Relaxed crystal structures

CoSO4 (I-4), relaxed in r2SCAN+U:
{"group": "I-4", "cell": {"a": 5.011, "c": 7.321}, "sites": [["S", "2a", 0, 0, 0], ["Co", "2c", 0, 0.5, 0.25], ["O", "8g", 0.1457, 0.196, 0.1136]]}
